Relaxed crystal structures

Al2WO6 (P42/mnm), relaxed in HSE06:
{"group": "P4_2/mnm", "cell": {"a": 4.482, "c": 8.583}, "sites": [["W", "2a", 0, 0, 0], ["Al", "4e", 0, 0, 0.336], ["O", "4f", 0.3043, 0.3043, 0], ["O", "8j", 0.3025, 0.3025, 0.3344]]}

CuInW2O8 (C2/c), relaxed in HSE06:
{"group": "C2/c", "cell": {"a": 9.702, "b": 11.795, "c": 4.967, "beta": 91.14}, "sites": [["W", "8f", 0.2455, 0.0885, 0.2428], ["In", "4e", 0, 0.3342, 0.25], ["Cu", "4e", 0.5, 0.3611, 0.25], ["O", "8f", 0.3553, 0.055, 0.9325], ["O", "8f", 0.3722, 0.1775, 0.3987], ["O", "8f", 0.3521, 0.5466, 0.9517], ["O", "8f", 0.3759, 0.6875, 0.3927]]}

CuInW2O8 (C2/c), relaxed in HSEsol:
{"group": "C2/c", "cell": {"a": 9.577, "b": 11.638, "c": 4.925, "beta": 91.19}, "sites": [["W", "8f", 0.2434, 0.0886, 0.2446], ["In", "4e", 0, 0.336, 0.25], ["Cu", "4e", 0.5, 0.3525, 0.25], ["O", "8f", 0.3549, 0.0536, 0.9338], ["O", "8f", 0.3718, 0.1797, 0.398], ["O", "8f", 0.3548, 0.5479, 0.9474], ["O", "8f", 0.3783, 0.6883, 0.3973]]}

CuMg2InW4O16 (P2/c), relaxed in HSE06:
{"group": "P2/n", "cell": {"a": 9.513, "b": 11.604, "c": 4.945, "beta": 91.1}, "sites": [["Cu", "2e", 0.25, 0.1044, 0.25], ["In", "2f", 0.75, 0.0885, 0.25], ["Mg", "2e", 0.25, 0.5822, 0.25], ["Mg", "2f", 0.75, 0.5882, 0.25], ["W", "4g", 0.9898, 0.833, 0.2469], ["W", "4g", 0.5039, 0.3458, 0.2443], ["O", "4g", 0.1025, 0.7978, 0.9295], ["O", "4g", 0.6089, 0.3107, 0.9394], ["O", "4g", 0.1218, 0.9233, 0.3978], ["O", "4g", 0.6281, 0.441, 0.3989], ["O", "4g", 0.1037, 0.3074, 0.9409], ["O", "4g", 0.6084, 0.7926, 0.9508], ["O", "4g", 0.1275, 0.4385, 0.3995], ["O", "4g", 0.6279, 0.9367, 0.3957]]}

CuMg2GaW4O16 (P2/c), relaxed in HSE06:
{"group": "P2/n", "cell": {"a": 9.313, "b": 11.412, "c": 4.923, "beta": 90.83}, "sites": [["Cu", "2e", 0.25, 0.0924, 0.25], ["Ga", "2f", 0.75, 0.0878, 0.25], ["Mg", "2e", 0.25, 0.5791, 0.25], ["Mg", "2f", 0.75, 0.593, 0.25], ["W", "4g", 0.9963, 0.8409, 0.2494], ["W", "4g", 0.5065, 0.3407, 0.2432], ["O", "4g", 0.1112, 0.8072, 0.9224], ["O", "4g", 0.6121, 0.3081, 0.9346], ["O", "4g", 0.1332, 0.9259, 0.4188], ["O", "4g", 0.6286, 0.4406, 0.3987], ["O", "4g", 0.1013, 0.2994, 0.9398], ["O", "4g", 0.6073, 0.7999, 0.9501], ["O", "4g", 0.128, 0.4345, 0.4001], ["O", "4g", 0.6246, 0.9482, 0.3815]]}

YCuMg2W4O16 (P2/c), relaxed in HSE06:
{"group": "P2/n", "cell": {"a": 9.636, "b": 11.8, "c": 4.94, "beta": 91.06}, "sites": [["Cu", "2e", 0.25, 0.1152, 0.25], ["Y", "2f", 0.75, 0.0872, 0.25], ["Mg", "2e", 0.25, 0.5826, 0.25], ["Mg", "2f", 0.75, 0.585, 0.25], ["W", "4g", 0.985, 0.8263, 0.2407], ["W", "4g", 0.5028, 0.3495, 0.2423], ["O", "4g", 0.0966, 0.7929, 0.9265], ["O", "4g", 0.6072, 0.3132, 0.9382], ["O", "4g", 0.1135, 0.9178, 0.383], ["O", "4g", 0.628, 0.4406, 0.3986], ["O", "4g", 0.1055, 0.3134, 0.9435], ["O", "4g", 0.6096, 0.7857, 0.9536], ["O", "4g", 0.1267, 0.4414, 0.4005], ["O", "4g", 0.6324, 0.9274, 0.4039]]}

BiCuMg2W4O16 (P2/c), relaxed in HSE06:
{"group": "P2/n", "cell": {"a": 9.585, "b": 12.245, "c": 4.948, "beta": 90.77}, "sites": [["Cu", "2e", 0.25, 0.1193, 0.25], ["Bi", "2f", 0.75, 0.0982, 0.25], ["Mg", "2e", 0.25, 0.5768, 0.25], ["Mg", "2f", 0.75, 0.5837, 0.25], ["W", "4g", 0.982, 0.8154, 0.2339], ["W", "4g", 0.5055, 0.3549, 0.2353], ["O", "4g", 0.102, 0.782, 0.9152], ["O", "4g", 0.608, 0.3211, 0.9311], ["O", "4g", 0.1133, 0.9046, 0.3647], ["O", "4g", 0.6278, 0.4438, 0.3952], ["O", "4g", 0.1032, 0.3189, 0.9497], ["O", "4g", 0.6095, 0.7775, 0.9583], ["O", "4g", 0.1271, 0.4422, 0.4034], ["O", "4g", 0.6315, 0.9103, 0.4226]]}

CuMg2W4SbO16 (P2/c), relaxed in HSEsol:
{"group": "P2/n", "cell": {"a": 9.364, "b": 12.466, "c": 4.903, "beta": 90.78}, "sites": [["Cu", "2e", 0.25, 0.1181, 0.25], ["Sb", "2f", 0.75, 0.1127, 0.25], ["Mg", "2e", 0.25, 0.5728, 0.25], ["Mg", "2f", 0.75, 0.5823, 0.25], ["W", "4g", 0.9843, 0.8087, 0.2342], ["W", "4g", 0.5061, 0.3571, 0.2307], ["O", "4g", 0.112, 0.7779, 0.9062], ["O", "4g", 0.6092, 0.3256, 0.9231], ["O", "4g", 0.1209, 0.8916, 0.3751], ["O", "4g", 0.6287, 0.4454, 0.3935], ["O", "4g", 0.101, 0.3214, 0.9524], ["O", "4g", 0.6111, 0.7721, 0.9581], ["O", "4g", 0.1284, 0.4435, 0.4059], ["O", "4g", 0.6264, 0.9001, 0.4344]]}

BiCuW2O8 (P2/c), relaxed in HSE06:
{"group": "P2/n", "cell": {"a": 10.168, "b": 6.154, "c": 5.002, "beta": 91.58}, "sites": [["Cu", "2e", 0.25, 0.2683, 0.25], ["Bi", "2f", 0.75, 0.1721, 0.25], ["W", "4g", 0.9845, 0.6704, 0.2492], ["O", "4g", 0.094, 0.6032, 0.9386], ["O", "4g", 0.1073, 0.8499, 0.3804], ["O", "4g", 0.6056, 0.5891, 0.9533], ["O", "4g", 0.6311, 0.8519, 0.4023]]}

BiCuW2O8 (P2/c), relaxed in HSEsol:
{"group": "P2/n", "cell": {"a": 10.08, "b": 6.034, "c": 4.947, "beta": 92.44}, "sites": [["Cu", "2e", 0.25, 0.2538, 0.25], ["Bi", "2f", 0.75, 0.1707, 0.25], ["W", "4g", 0.9835, 0.6708, 0.2498], ["O", "4g", 0.0929, 0.6071, 0.9416], ["O", "4g", 0.1037, 0.861, 0.3824], ["O", "4g", 0.6078, 0.5834, 0.9539], ["O", "4g", 0.6368, 0.8498, 0.4089]]}

LuCuMg2W4O16 (P2/c), relaxed in HSE06:
{"group": "P2/n", "cell": {"a": 9.601, "b": 11.715, "c": 4.941, "beta": 91.03}, "sites": [["Cu", "2e", 0.25, 0.1114, 0.25], ["Lu", "2f", 0.75, 0.0874, 0.25], ["Mg", "2e", 0.25, 0.5829, 0.25], ["Mg", "2f", 0.75, 0.5859, 0.25], ["W", "4g", 0.9866, 0.8289, 0.2429], ["W", "4g", 0.5028, 0.3481, 0.2432], ["O", "4g", 0.0984, 0.7953, 0.9279], ["O", "4g", 0.6076, 0.3119, 0.9388], ["O", "4g", 0.1159, 0.92, 0.3884], ["O", "4g", 0.628, 0.4403, 0.3988], ["O", "4g", 0.1051, 0.3114, 0.9423], ["O", "4g", 0.6092, 0.7882, 0.952], ["O", "4g", 0.1269, 0.4406, 0.4], ["O", "4g", 0.6311, 0.9312, 0.4]]}

CuMg2InW4O16 (C2), relaxed in HSE06:
{"group": "C2", "cell": {"a": 10.386, "b": 9.633, "c": 7.15, "beta": 106.08}, "sites": [["Cu", "2a", 0, 0.6963, 0], ["In", "2a", 0, 0.3193, 0], ["Mg", "4c", 0.795, 0.5024, 0.6378], ["W", "2b", 0, 0.7526, 0.5], ["W", "2b", 0, 0.2471, 0.5], ["W", "4c", 0.7322, 0.5027, 0.1002], ["O", "4c", 0.5458, 0.1497, 0.3188], ["O", "4c", 0.544, 0.8449, 0.3101], ["O", "4c", 0.8534, 0.4847, 0.9565], ["O", "4c", 0.6321, 0.359, 1.0414], ["O", "4c", 0.6394, 0.6576, 1.0304], ["O", "4c", 0.2997, -0.0034, 0.3549], ["O", "4c", 0.6407, 0.3565, 0.6082], ["O", "4c", 0.6378, 0.6435, 0.6055]]}
